Relaxed surfaces of Hf3Zn11 (Cmmm)

Miller indices refer to the conventional cell with roughly a = 4.0 Å, b = 26.9 Å, c = 4.0 Å. A slab's termination, or an adsorbate's site, needn't be the most stable one. Unless it was free, the lattice is the bulk crystal's, which may come from another functional.

A (010) slab (3 Hf and 11 Zn atoms), relaxed in r2SCAN:
14
Lattice="4.0213 0 0 0 4.0643 0 0 0 26.874" pbc="T T F"
Zn 0 0 7.65
Zn 2.011 2.032 7.662
Hf 2.011 0 9.492
Zn 0 2.032 9.59
Zn 0 0 11.478
Zn 2.011 2.032 11.479
Hf 2.011 0 13.437
Zn 0 2.032 13.437
Zn 0 0 15.396
Zn 2.011 2.032 15.395
Zn 0 2.032 17.284
Hf 2.011 0 17.382
Zn 0 0 19.224
Zn 2.011 2.032 19.212

A (010) slab with H added as an adsorbate (1 H, 12 Hf and 44 Zn atoms), relaxed in r2SCAN with the first 32 atoms held:
57
Lattice="0 8.1286 0 -8.0425 -4.0643 0 0 0 26.874" pbc="T T F"
Zn -6.032 -2.032 6.412
Zn -4.021 0 6.4
Zn 0 0 6.4
Zn -6.032 2.032 6.412
Zn -2.011 2.032 6.412
Zn -4.021 4.064 6.4
Zn 0 4.064 6.4
Zn -2.011 6.096 6.412
Hf -6.032 0 8.242
Hf -2.011 0 8.242
Hf -6.032 4.064 8.242
Hf -2.011 4.064 8.242
Zn -4.021 -2.032 8.34
Zn -4.021 2.032 8.34
Zn 0 2.032 8.34
Zn 0 6.096 8.34
Zn -6.032 -2.032 10.229
Zn -4.021 0 10.228
Zn 0 0 10.228
Zn -6.032 2.032 10.229
Zn -2.011 2.032 10.229
Zn -4.021 4.064 10.228
Zn 0 4.064 10.228
Zn -2.011 6.096 10.229
Zn -4.021 -2.032 12.187
Hf -6.032 0 12.187
Hf -2.011 0 12.187
Zn -4.021 2.032 12.187
Zn 0 2.032 12.187
Hf -6.032 4.064 12.187
Hf -2.011 4.064 12.187
Zn 0 6.096 12.187
Zn -5.654 -2.037 14.119
Zn -8.035 0.347 14.088
Zn -2.406 2.023 14.125
Zn -0.004 7.781 14.105
Zn -4.018 0.002 14.226
Zn -5.939 2.035 14.219
Zn -4.021 4.062 14.225
Zn -2.072 6.098 14.188
Zn 0 2.03 14.83
Zn -0.022 6.093 16.019
Hf -1.844 3.89 16.139
Zn -3.89 6.105 16.06
Hf -6.188 -0.144 16.163
Hf -1.865 0.169 16.217
Zn -4.054 2.062 16.172
Hf -6.192 4.208 16.16
Zn -0.075 2.031 17.395
Zn -4.109 0.067 17.836
Zn -4.008 4.084 17.86
Zn -5.901 2.041 17.954
Zn -2.073 5.953 17.98
Zn -5.633 -2.02 18.072
H -2.417 -0.133 18.177
Zn -8.014 0.534 18.198
Zn -7.985 3.467 18.184

A (010) slab with H added as an adsorbate (1 H, 12 Hf and 44 Zn atoms), relaxed in r2SCAN with the first 32 atoms held:
57
Lattice="0 8.1286 0 -8.0425 -4.0643 0 0 0 26.874" pbc="T T F"
Zn -6.032 -2.032 6.412
Zn -4.021 0 6.4
Zn 0 0 6.4
Zn -6.032 2.032 6.412
Zn -2.011 2.032 6.412
Zn -4.021 4.064 6.4
Zn 0 4.064 6.4
Zn -2.011 6.096 6.412
Hf -6.032 0 8.242
Hf -2.011 0 8.242
Hf -6.032 4.064 8.242
Hf -2.011 4.064 8.242
Zn -4.021 -2.032 8.34
Zn -4.021 2.032 8.34
Zn 0 2.032 8.34
Zn 0 6.096 8.34
Zn -6.032 -2.032 10.229
Zn -4.021 0 10.228
Zn 0 0 10.228
Zn -6.032 2.032 10.229
Zn -2.011 2.032 10.229
Zn -4.021 4.064 10.228
Zn 0 4.064 10.228
Zn -2.011 6.096 10.229
Zn -4.021 -2.032 12.187
Hf -6.032 0 12.187
Hf -2.011 0 12.187
Zn -4.021 2.032 12.187
Zn 0 2.032 12.187
Hf -6.032 4.064 12.187
Hf -2.011 4.064 12.187
Zn 0 6.096 12.187
Zn -6.042 -2.04 14.144
Zn -4.011 -0.002 14.137
Zn -6.037 2.043 14.147
Zn -0.001 4.067 14.141
Zn -0.012 0.006 14.16
Zn -2.01 2.026 14.155
Zn -4.023 4.077 14.154
Zn -2.016 6.101 14.157
Zn -4.036 2.029 16.031
Zn -4.018 6.085 16.008
Zn 0 6.112 16.012
Zn -8.035 -2.019 16.079
Hf -6.004 -0.02 16.1
Hf -2.011 4.061 16.142
Hf -2.052 -0.003 16.17
Hf -6.029 4.099 16.157
Zn -6.046 1.996 17.947
Zn -7.989 0.041 17.958
Zn 0 0.04 17.993
Zn -2.04 2.033 17.985
Zn -4.009 4.008 18.012
Zn -1.975 6.062 18.001
Zn -5.781 -2.091 18.153
Zn -3.98 -0.275 18.172
H -4.618 -1.454 19.318

A (010) slab with H added as an adsorbate (1 H, 12 Hf and 44 Zn atoms), relaxed in r2SCAN with the first 32 atoms held:
57
Lattice="0 8.1286 0 -8.0425 -4.0643 0 0 0 26.874" pbc="T T F"
Zn -6.032 -2.032 6.412
Zn -4.021 0 6.4
Zn 0 0 6.4
Zn -6.032 2.032 6.412
Zn -2.011 2.032 6.412
Zn -4.021 4.064 6.4
Zn 0 4.064 6.4
Zn -2.011 6.096 6.412
Hf -6.032 0 8.242
Hf -2.011 0 8.242
Hf -6.032 4.064 8.242
Hf -2.011 4.064 8.242
Zn -4.021 -2.032 8.34
Zn -4.021 2.032 8.34
Zn 0 2.032 8.34
Zn 0 6.096 8.34
Zn -6.032 -2.032 10.229
Zn -4.021 0 10.228
Zn 0 0 10.228
Zn -6.032 2.032 10.229
Zn -2.011 2.032 10.229
Zn -4.021 4.064 10.228
Zn 0 4.064 10.228
Zn -2.011 6.096 10.229
Zn -4.021 -2.032 12.187
Hf -6.032 0 12.187
Hf -2.011 0 12.187
Zn -4.021 2.032 12.187
Zn 0 2.032 12.187
Hf -6.032 4.064 12.187
Hf -2.011 4.064 12.187
Zn 0 6.096 12.187
Zn -6.032 -2.051 14.149
Zn -8.039 0 14.128
Zn -4.025 0 14.128
Zn -2.011 2.032 14.128
Zn -6.032 2.051 14.149
Zn -2.011 6.096 14.128
Zn -8.026 4.064 14.154
Zn -4.038 4.064 14.154
Zn -4.02 2.037 16.047
Zn -0.001 2.027 16.047
Zn -4.02 6.091 16.047
Zn -0.001 6.102 16.047
Hf -6.032 0 16.101
Hf -2.024 0 16.102
Hf -1.997 4.064 16.102
Hf -6.032 4.064 16.213
Zn -6.032 -1.936 17.921
Zn -4.013 0 17.936
Zn -0.11 0 17.937
Zn -6.032 1.936 17.921
Zn -2.011 2.032 17.923
Zn -3.912 4.064 17.937
Zn -0.008 4.064 17.936
Zn -2.011 6.096 17.923
H -6.032 4.064 18.27

A (010) slab with N added as an adsorbate (12 Hf, 1 N and 44 Zn atoms), relaxed in r2SCAN with the first 32 atoms held:
57
Lattice="0 8.1286 0 -8.0425 -4.0643 0 0 0 26.874" pbc="T T F"
Zn -6.032 -2.032 6.412
Zn -4.021 0 6.4
Zn 0 0 6.4
Zn -6.032 2.032 6.412
Zn -2.011 2.032 6.412
Zn -4.021 4.064 6.4
Zn 0 4.064 6.4
Zn -2.011 6.096 6.412
Hf -6.032 0 8.242
Hf -2.011 0 8.242
Hf -6.032 4.064 8.242
Hf -2.011 4.064 8.242
Zn -4.021 -2.032 8.34
Zn -4.021 2.032 8.34
Zn 0 2.032 8.34
Zn 0 6.096 8.34
Zn -6.032 -2.032 10.229
Zn -4.021 0 10.228
Zn 0 0 10.228
Zn -6.032 2.032 10.229
Zn -2.011 2.032 10.229
Zn -4.021 4.064 10.228
Zn 0 4.064 10.228
Zn -2.011 6.096 10.229
Zn -4.021 -2.032 12.187
Hf -6.032 0 12.187
Hf -2.011 0 12.187
Zn -4.021 2.032 12.187
Zn 0 2.032 12.187
Hf -6.032 4.064 12.187
Hf -2.011 4.064 12.187
Zn 0 6.096 12.187
Zn -8.036 -3.921 14.136
Zn -6.024 -2.032 14.069
Zn -8.036 -0.143 14.136
Zn -5.876 2.032 14.134
Zn -2.097 6.096 14.085
Zn -4.022 0.01 14.18
Zn -2.035 2.032 14.169
Zn -4.022 4.054 14.18
Zn -0.001 6.096 15.597
Zn -3.946 6.096 15.926
Hf -1.955 -0.047 16.147
Zn -4.004 2.032 16.094
Hf -1.955 4.111 16.147
Hf -6.08 0.005 16.215
Hf -6.08 4.059 16.215
Zn -0.104 2.032 16.307
N -6.076 -2.032 16.486
Zn -2.097 2.032 17.968
Zn -0.098 4.775 18.042
Zn -0.098 7.418 18.042
Zn -3.95 0.153 18.088
Zn -5.873 2.032 18.127
Zn -3.95 3.911 18.088
Zn -2.453 6.096 18.143
Zn -5.097 -2.032 18.454

A (010) slab with N added as an adsorbate (12 Hf, 1 N and 44 Zn atoms), relaxed in r2SCAN with the first 32 atoms held:
57
Lattice="0 8.1286 0 -8.0425 -4.0643 0 0 0 26.874" pbc="T T F"
Zn -6.032 -2.032 6.412
Zn -4.021 0 6.4
Zn 0 0 6.4
Zn -6.032 2.032 6.412
Zn -2.011 2.032 6.412
Zn -4.021 4.064 6.4
Zn 0 4.064 6.4
Zn -2.011 6.096 6.412
Hf -6.032 0 8.242
Hf -2.011 0 8.242
Hf -6.032 4.064 8.242
Hf -2.011 4.064 8.242
Zn -4.021 -2.032 8.34
Zn -4.021 2.032 8.34
Zn 0 2.032 8.34
Zn 0 6.096 8.34
Zn -6.032 -2.032 10.229
Zn -4.021 0 10.228
Zn 0 0 10.228
Zn -6.032 2.032 10.229
Zn -2.011 2.032 10.229
Zn -4.021 4.064 10.228
Zn 0 4.064 10.228
Zn -2.011 6.096 10.229
Zn -4.021 -2.032 12.187
Hf -6.032 0 12.187
Hf -2.011 0 12.187
Zn -4.021 2.032 12.187
Zn 0 2.032 12.187
Hf -6.032 4.064 12.187
Hf -2.011 4.064 12.187
Zn 0 6.096 12.187
Zn -6.032 -2.054 14.133
Zn -4.004 0.002 14.127
Zn -6.031 2.053 14.134
Zn -0.017 4.066 14.127
Zn -0.013 -0.003 14.164
Zn -2.014 2.032 14.152
Zn -4.008 4.06 14.164
Zn -2.007 6.096 14.152
Zn -4.017 2.041 16.022
Zn -0.001 2.021 16.007
Zn -4.019 6.086 16.005
Zn -0.003 6.105 16.019
Hf -6.031 -0.001 16.125
Hf -2.049 -0.001 16.155
Hf -6.031 4.062 16.165
Hf -1.971 4.063 16.155
Zn -6.031 -2.109 18.018
Zn -3.948 -0.004 18.038
Zn -0.01 0 17.97
Zn -1.999 2.031 17.979
Zn -6.031 2.105 18.017
Zn -4.01 4.07 17.97
Zn -0.071 4.062 18.038
Zn -2.02 6.095 17.979
N -6.031 -0.004 18.205

A (010) slab (12 Hf and 44 Zn atoms), relaxed in r2SCAN with the first 32 atoms held:
56
Lattice="0 8.1286 0 -8.0425 -4.0643 0 0 0 26.874" pbc="T T F"
Zn -6.032 -2.032 6.412
Zn -4.021 0 6.4
Zn 0 0 6.4
Zn -6.032 2.032 6.412
Zn -2.011 2.032 6.412
Zn -4.021 4.064 6.4
Zn 0 4.064 6.4
Zn -2.011 6.096 6.412
Hf -6.032 0 8.242
Hf -2.011 0 8.242
Hf -6.032 4.064 8.242
Hf -2.011 4.064 8.242
Zn -4.021 -2.032 8.34
Zn -4.021 2.032 8.34
Zn 0 2.032 8.34
Zn 0 6.096 8.34
Zn -6.032 -2.032 10.229
Zn -4.021 0 10.228
Zn 0 0 10.228
Zn -6.032 2.032 10.229
Zn -2.011 2.032 10.229
Zn -4.021 4.064 10.228
Zn 0 4.064 10.228
Zn -2.011 6.096 10.229
Zn -4.021 -2.032 12.187
Hf -6.032 0 12.187
Hf -2.011 0 12.187
Zn -4.021 2.032 12.187
Zn 0 2.032 12.187
Hf -6.032 4.064 12.187
Hf -2.011 4.064 12.187
Zn 0 6.096 12.187
Zn -6.029 -2.032 14.145
Zn -4.021 -0.001 14.143
Zn 0 0.002 14.144
Zn -6.028 2.032 14.144
Zn -2.013 2.032 14.144
Zn -4.021 4.066 14.143
Zn 0 4.062 14.144
Zn -2.005 6.096 14.143
Zn -4.023 -2.032 16.039
Zn -4.022 2.032 16.044
Zn -0.002 2.032 16.039
Zn -0.001 6.096 16.04
Hf -6.033 0.001 16.138
Hf -2.012 -0.001 16.137
Hf -6.033 4.064 16.138
Hf -2.012 4.065 16.137
Zn -6.042 -2.032 17.962
Zn -4.022 -0.004 17.977
Zn -6.035 2.032 17.964
Zn -2.017 2.032 17.961
Zn -4.022 4.068 17.977
Zn -0.001 4.067 17.976
Zn -2.018 6.096 17.966
Zn -0.001 8.126 17.976
